Relaxed structures from a DFT study of the aqueous cleavage of the Mo-O bond of MoO2(OH)-OMoO2OH (a cluster model of MoO3) by NH3; 3 further explicit waters

They can include metastable forms and fragments. Learned potentials proposed many of the starting structures.

The reactants' complex (11 H, 2 Mo, 1 N and 10 O atoms, singlet), relaxed in B3LYP-D4 in a continuum of water:
24
pbc="F F F"
O 2.321 -1.496 -0.433
Mo 1.002 -2.043 0.556
O 0.801 -0.939 1.907
O 1.352 -3.624 1.154
O -0.595 -2.086 -0.463
Mo -1.607 -0.998 -1.632
O -0.741 -0.765 -3.117
O -1.864 0.569 -0.861
O -3.125 -1.745 -1.961
N -1.735 0.362 1.977
O 1.682 0.448 -2.324
O 0.351 1.989 -0.808
O 1.377 1.699 1.512
H -0.546 1.524 -0.793
H 2.333 1.86 1.491
H -2.503 -0.185 2.382
H -0.836 -0.154 2.082
H -1.674 1.266 2.458
H -1.906 0.51 0.96
H 2.006 -0.237 -1.693
H 0.936 0.009 -2.788
H 0.765 1.897 0.134
H 1.271 0.734 1.706
H 0.937 1.404 -1.444

The products' complex (11 H, 2 Mo, 1 N and 10 O atoms, singlet), relaxed in B3LYP-D4 in a continuum of water:
24
pbc="F F F"
O -1.39 0.313 -1.746
Mo -0.379 1.742 -1.912
O 1.294 1.261 -1.869
O -0.726 2.535 -3.404
O -0.742 2.959 -0.507
Mo -0.34 -0.074 1.886
O -0.87 -0.579 3.413
O -0.124 1.621 1.897
O 1.39 -0.758 1.792
N -2.441 0.317 1.244
O -0.677 -1.259 0.184
O 1.223 -2.783 -0.684
O 2.73 -0.521 -0.464
H 1.927 -2.099 -0.766
H 1.967 -0.634 0.976
H -3.015 -0.531 1.248
H -2.883 0.993 1.874
H -2.48 0.708 0.296
H -0.991 -0.737 -0.628
H -0.52 2.636 0.396
H 0.066 -1.883 -0.135
H 3.675 -0.311 -0.496
H 2.262 0.167 -1.007
H 1.043 -3.084 -1.589

An intermediate (11 H, 2 Mo, 1 N and 10 O atoms, singlet), relaxed in B3LYP-D4 in a continuum of water:
24
pbc="F F F"
O -1.409 -1.245 3.563
Mo -0.767 -0.391 2.205
O 0.843 0.206 2.578
O -1.796 0.955 1.802
O -0.683 -1.524 0.702
Mo -0.423 -1.373 -1.201
O -0.301 0.074 -2.106
O -0.901 -2.68 -2.183
O 1.472 -1.665 -0.941
N -2.606 -0.846 -0.987
O -0.523 2.336 -0.29
O 3.043 0.535 -0.841
O 1.732 1.919 0.848
H 3.937 0.302 -0.548
H 1.756 -2.42 -0.398
H -3.135 -1.614 -0.566
H -3.047 -0.623 -1.883
H -2.722 -0.033 -0.374
H -1.101 1.935 0.4
H -0.516 1.676 -1.013
H 2.541 -0.319 -0.885
H 2.305 1.376 0.178
H 0.85 2.151 0.36
H 1.451 1.267 1.578

A reactant or product on its own (3 H, 1 Mo, 1 N and 3 O atoms, singlet), relaxed in B3LYP-D4 in a continuum of water:
8
pbc="F F F"
N 0.957 0.592 0.145
Mo -0.854 -0.528 -0.13
O -2.149 0.583 -0.37
O -0.66 -1.541 -1.509
O -1.123 -1.476 1.284
H 1.178 1.165 -0.681
H 0.889 1.23 0.949
H 1.762 -0.025 0.312
